Relaxed structures from a DFT study of cyclo[CH2CH2CH2CH2CH2] adsorbed on Ni(111)

They can include metastable forms and reference structures, such as a clean host or a free molecule. Learned potentials proposed many of the starting structures, and made any amorphous part.

A slab (C5H10Ni64, net moment 39.6 μB), relaxed in rev-vdW-DF2 with the first 32 atoms held:
79
Lattice="9.8909 0 0 -4.9455 8.5658 0 0 0 25" pbc="T T F"
Ni 0 0 6
Ni 2.473 0 6
Ni 4.946 0 6
Ni 7.418 0 6
Ni -1.236 2.141 6
Ni 1.236 2.141 6
Ni 3.709 2.141 6
Ni 6.182 2.141 6
Ni -2.473 4.283 6
Ni 0 4.283 6
Ni 2.473 4.283 6
Ni 4.946 4.283 6
Ni -3.709 6.424 6
Ni -1.236 6.424 6
Ni 1.236 6.424 6
Ni 3.709 6.424 6
Ni 0 1.428 8.019
Ni 2.473 1.428 8.019
Ni 4.946 1.428 8.019
Ni 7.418 1.428 8.019
Ni -1.236 3.569 8.019
Ni 1.236 3.569 8.019
Ni 3.709 3.569 8.019
Ni 6.182 3.569 8.019
Ni -2.473 5.71 8.019
Ni 0 5.71 8.019
Ni 2.473 5.71 8.019
Ni 4.946 5.71 8.019
Ni -3.709 7.852 8.019
Ni -1.236 7.852 8.019
Ni 1.236 7.852 8.019
Ni 3.709 7.852 8.019
Ni 1.239 0.712 10.031
Ni 3.714 0.712 10.035
Ni 6.185 0.713 10.037
Ni 8.658 0.712 10.031
Ni 0.004 2.854 10.03
Ni 2.477 2.853 10.032
Ni 4.949 2.852 10.038
Ni 7.421 2.852 10.031
Ni -1.232 4.994 10.03
Ni 1.24 4.994 10.031
Ni 3.712 4.994 10.031
Ni 6.185 4.994 10.031
Ni -2.469 7.135 10.031
Ni 0.004 7.136 10.032
Ni 2.476 7.135 10.031
Ni 4.949 7.136 10.033
Ni -1.228 2.138 12.024
Ni 1.237 2.139 12.028
Ni 3.705 2.141 12.036
Ni 6.19 2.142 12.041
Ni -2.468 4.286 12.024
Ni 0.003 4.281 12.03
Ni 2.475 4.283 12.03
Ni 4.947 4.287 12.026
Ni -3.707 6.422 12.032
Ni -1.235 6.42 12.028
Ni 1.241 6.42 12.03
Ni 3.712 6.422 12.033
Ni -4.943 8.563 12.032
Ni -2.477 8.56 12.023
Ni 0.002 8.557 12.037
Ni 2.482 8.559 12.026
H 6.486 2.299 14.156
H 3.564 1.932 14.304
H -0.195 8.523 14.279
H 6.969 0.107 15.162
H 4.806 3.79 15.155
C 4.78 0.402 15.301
C 3.993 1.737 15.314
C 6.364 2.229 15.27
C 6.234 0.757 15.665
H 7.237 2.741 15.701
C 5.017 2.835 15.664
H 3.135 1.722 16.001
H -0.597 8.206 15.966
H 5.009 3.034 16.749
H 6.394 0.654 16.752

A slab (C5H10Ni64, net moment 39.6 μB), relaxed in rev-vdW-DF2 with the first 32 atoms held:
79
Lattice="9.8909 0 0 -4.9455 8.5658 0 0 0 25" pbc="T T F"
Ni 0 0 6
Ni 2.473 0 6
Ni 4.946 0 6
Ni 7.418 0 6
Ni -1.236 2.141 6
Ni 1.236 2.141 6
Ni 3.709 2.141 6
Ni 6.182 2.141 6
Ni -2.473 4.283 6
Ni 0 4.283 6
Ni 2.473 4.283 6
Ni 4.946 4.283 6
Ni -3.709 6.424 6
Ni -1.236 6.424 6
Ni 1.236 6.424 6
Ni 3.709 6.424 6
Ni 0 1.428 8.019
Ni 2.473 1.428 8.019
Ni 4.946 1.428 8.019
Ni 7.418 1.428 8.019
Ni -1.236 3.569 8.019
Ni 1.236 3.569 8.019
Ni 3.709 3.569 8.019
Ni 6.182 3.569 8.019
Ni -2.473 5.71 8.019
Ni 0 5.71 8.019
Ni 2.473 5.71 8.019
Ni 4.946 5.71 8.019
Ni -3.709 7.852 8.019
Ni -1.236 7.852 8.019
Ni 1.236 7.852 8.019
Ni 3.709 7.852 8.019
Ni 1.24 0.713 10.034
Ni 3.712 0.712 10.033
Ni 6.185 0.712 10.031
Ni 8.659 0.713 10.032
Ni 0.003 2.853 10.04
Ni 2.475 2.853 10.032
Ni 4.949 2.854 10.031
Ni 7.423 2.853 10.033
Ni -1.232 4.994 10.033
Ni 1.239 4.994 10.031
Ni 3.713 4.995 10.03
Ni 6.185 4.995 10.031
Ni -2.47 7.136 10.032
Ni 0.003 7.136 10.033
Ni 2.477 7.135 10.031
Ni 4.949 7.135 10.03
Ni 1.246 2.136 12.038
Ni 3.715 2.139 12.029
Ni 6.179 2.139 12.025
Ni 8.651 2.134 12.041
Ni -2.474 4.285 12.026
Ni 0.003 4.289 12.036
Ni 2.481 4.284 12.022
Ni 4.949 4.281 12.031
Ni -3.706 6.422 12.032
Ni -1.235 6.425 12.03
Ni 1.24 6.425 12.028
Ni 3.713 6.422 12.031
Ni -4.94 8.558 12.025
Ni -2.468 8.561 12.031
Ni 0.002 8.563 12.032
Ni 2.472 8.559 12.025
H 8.405 1.888 14.164
H 1.354 2.348 14.288
H 0.203 4.344 14.283
H -2.04 4.104 15.066
H 0.21 0.479 15.258
C 8.503 2.005 15.274
C 0.962 2.558 15.311
C 0.15 3.879 15.295
C -1.308 3.493 15.619
C -0.031 1.453 15.713
H 7.637 1.484 15.71
H 1.846 2.601 15.963
H 0.55 4.635 15.986
H -1.512 3.632 16.694
H -0.029 1.315 16.808

A slab (C5H10Ni64, net moment 39.6 μB), relaxed in rev-vdW-DF2 with the first 32 atoms held:
79
Lattice="9.8909 0 0 -4.9455 8.5658 0 0 0 25" pbc="T T F"
Ni 0 0 6
Ni 2.473 0 6
Ni 4.946 0 6
Ni 7.418 0 6
Ni -1.236 2.141 6
Ni 1.236 2.141 6
Ni 3.709 2.141 6
Ni 6.182 2.141 6
Ni -2.473 4.283 6
Ni 0 4.283 6
Ni 2.473 4.283 6
Ni 4.946 4.283 6
Ni -3.709 6.424 6
Ni -1.236 6.424 6
Ni 1.236 6.424 6
Ni 3.709 6.424 6
Ni 0 1.428 8.019
Ni 2.473 1.428 8.019
Ni 4.946 1.428 8.019
Ni 7.418 1.428 8.019
Ni -1.236 3.569 8.019
Ni 1.236 3.569 8.019
Ni 3.709 3.569 8.019
Ni 6.182 3.569 8.019
Ni -2.473 5.71 8.019
Ni 0 5.71 8.019
Ni 2.473 5.71 8.019
Ni 4.946 5.71 8.019
Ni -3.709 7.852 8.019
Ni -1.236 7.852 8.019
Ni 1.236 7.852 8.019
Ni 3.709 7.852 8.019
Ni 1.24 0.711 10.03
Ni 3.712 0.711 10.031
Ni 6.186 0.712 10.031
Ni 8.66 0.712 10.031
Ni 0.004 2.855 10.033
Ni 2.476 2.854 10.031
Ni 4.949 2.853 10.033
Ni 7.422 2.853 10.033
Ni -1.232 4.994 10.034
Ni 1.24 4.995 10.041
Ni 3.712 4.994 10.033
Ni 6.186 4.995 10.032
Ni -2.47 7.136 10.031
Ni 0.005 7.135 10.033
Ni 2.476 7.135 10.033
Ni 4.95 7.136 10.031
Ni 4.946 0.004 12.026
Ni 7.424 0.004 12.025
Ni -1.235 2.138 12.029
Ni 1.24 2.134 12.022
Ni 3.714 2.138 12.029
Ni 6.185 2.141 12.032
Ni -0.003 4.279 12.04
Ni 2.483 4.276 12.033
Ni 4.952 4.281 12.031
Ni 7.418 4.281 12.031
Ni -3.706 6.423 12.032
Ni -1.239 6.425 12.026
Ni 1.24 6.431 12.042
Ni 3.718 6.423 12.026
Ni -4.942 8.563 12.031
Ni -2.47 8.563 12.031
H 1.264 6.75 14.177
H 2.381 3.93 14.338
H 0.088 4.174 14.269
H 3.411 5.96 15.052
C 0.457 4.349 15.308
C 2.004 4.271 15.328
H -0.848 6.134 15.289
C 1.312 6.601 15.288
C 2.505 5.702 15.625
C 0.099 5.783 15.731
H 1.369 7.609 15.725
H -0.026 3.579 15.927
H 2.382 3.539 16.056
H 2.755 5.808 16.694
H -0.004 5.845 16.828

A slab (C5H10Ni64, net moment 39.6 μB), relaxed in rev-vdW-DF2 with the first 32 atoms held:
79
Lattice="9.8909 0 0 -4.9455 8.5658 0 0 0 25" pbc="T T F"
Ni 0 0 6
Ni 2.473 0 6
Ni 4.946 0 6
Ni 7.418 0 6
Ni -1.236 2.141 6
Ni 1.236 2.141 6
Ni 3.709 2.141 6
Ni 6.182 2.141 6
Ni -2.473 4.283 6
Ni 0 4.283 6
Ni 2.473 4.283 6
Ni 4.946 4.283 6
Ni -3.709 6.424 6
Ni -1.236 6.424 6
Ni 1.236 6.424 6
Ni 3.709 6.424 6
Ni 0 1.428 8.019
Ni 2.473 1.428 8.019
Ni 4.946 1.428 8.019
Ni 7.418 1.428 8.019
Ni -1.236 3.569 8.019
Ni 1.236 3.569 8.019
Ni 3.709 3.569 8.019
Ni 6.182 3.569 8.019
Ni -2.473 5.71 8.019
Ni 0 5.71 8.019
Ni 2.473 5.71 8.019
Ni 4.946 5.71 8.019
Ni -3.709 7.852 8.019
Ni -1.236 7.852 8.019
Ni 1.236 7.852 8.019
Ni 3.709 7.852 8.019
Ni 1.24 0.712 10.033
Ni 3.713 0.713 10.031
Ni 6.185 0.713 10.031
Ni 8.658 0.712 10.033
Ni 0.003 2.854 10.032
Ni 2.477 2.853 10.034
Ni 4.949 2.854 10.04
Ni 7.421 2.853 10.034
Ni -1.232 4.995 10.031
Ni 1.239 4.995 10.031
Ni 3.713 4.994 10.033
Ni 6.184 4.993 10.033
Ni -2.468 7.136 10.031
Ni 0.003 7.135 10.03
Ni 2.475 7.136 10.031
Ni 4.949 7.136 10.031
Ni -1.23 2.139 12.031
Ni 1.236 2.139 12.03
Ni 3.705 2.135 12.037
Ni 6.192 2.135 12.036
Ni -2.464 4.282 12.026
Ni 0.003 4.281 12.032
Ni 2.469 4.282 12.025
Ni 4.948 4.289 12.042
Ni -3.704 6.427 12.026
Ni -1.233 6.421 12.031
Ni 1.239 6.422 12.031
Ni 3.709 6.428 12.025
Ni -4.943 8.565 12.032
Ni -2.472 8.561 12.028
Ni 0.003 8.557 12.021
Ni 2.477 8.562 12.029
H 4.933 4.591 14.165
H 3.793 1.911 14.268
H 6.096 1.885 14.303
H 2.795 3.893 15.162
H 7.066 3.893 15.166
C 4.158 2.155 15.294
C 5.707 2.152 15.312
C 4.931 4.446 15.277
C 3.727 3.587 15.664
C 6.135 3.589 15.671
H 4.929 5.455 15.713
H 3.716 1.392 15.951
H 6.126 1.401 15.998
H 3.555 3.666 16.752
H 6.307 3.678 16.757

A slab (C5H10Ni64, net moment 39.6 μB), relaxed in rev-vdW-DF2 with the first 32 atoms held:
79
Lattice="9.8909 0 0 -4.9455 8.5658 0 0 0 25" pbc="T T F"
Ni 0 0 6
Ni 2.473 0 6
Ni 4.946 0 6
Ni 7.418 0 6
Ni -1.236 2.141 6
Ni 1.236 2.141 6
Ni 3.709 2.141 6
Ni 6.182 2.141 6
Ni -2.473 4.283 6
Ni 0 4.283 6
Ni 2.473 4.283 6
Ni 4.946 4.283 6
Ni -3.709 6.424 6
Ni -1.236 6.424 6
Ni 1.236 6.424 6
Ni 3.709 6.424 6
Ni 0 1.428 8.019
Ni 2.473 1.428 8.019
Ni 4.946 1.428 8.019
Ni 7.418 1.428 8.019
Ni -1.236 3.569 8.019
Ni 1.236 3.569 8.019
Ni 3.709 3.569 8.019
Ni 6.182 3.569 8.019
Ni -2.473 5.71 8.019
Ni 0 5.71 8.019
Ni 2.473 5.71 8.019
Ni 4.946 5.71 8.019
Ni -3.709 7.852 8.019
Ni -1.236 7.852 8.019
Ni 1.236 7.852 8.019
Ni 3.709 7.852 8.019
Ni 1.241 0.712 10.031
Ni 3.713 0.711 10.03
Ni 6.184 0.711 10.03
Ni 8.658 0.712 10.031
Ni 0.003 2.853 10.033
Ni 2.476 2.853 10.031
Ni 4.949 2.854 10.031
Ni 7.422 2.853 10.031
Ni -1.233 4.995 10.031
Ni 1.24 4.995 10.031
Ni 3.714 4.995 10.037
Ni 6.184 4.995 10.037
Ni -2.47 7.135 10.033
Ni 0.003 7.136 10.031
Ni 2.476 7.136 10.032
Ni 4.949 7.135 10.035
Ni 0.003 0.006 12.024
Ni 2.477 0 12.028
Ni 7.42 0.001 12.028
Ni -1.233 2.141 12.032
Ni 1.239 2.14 12.032
Ni 3.708 2.135 12.024
Ni 6.188 2.136 12.024
Ni -2.463 4.279 12.027
Ni 0.003 4.281 12.033
Ni 2.469 4.279 12.026
Ni 4.948 4.275 12.041
Ni -3.701 6.427 12.037
Ni -1.231 6.422 12.03
Ni 1.236 6.422 12.03
Ni 3.706 6.428 12.036
Ni 0.003 8.564 12.03
H 4.94 3.93 14.158
H -3.798 6.603 14.294
H 3.789 6.645 14.288
H 2.792 4.639 15.12
H 7.062 4.611 15.199
C 4.921 4.072 15.271
C 4.159 6.37 15.303
C 5.709 6.357 15.312
C 3.715 4.934 15.645
H 4.908 3.059 15.703
C 6.123 4.921 15.685
H -3.749 7.114 15.981
H 3.732 7.12 15.985
H 3.52 4.84 16.727
H 6.273 4.837 16.775
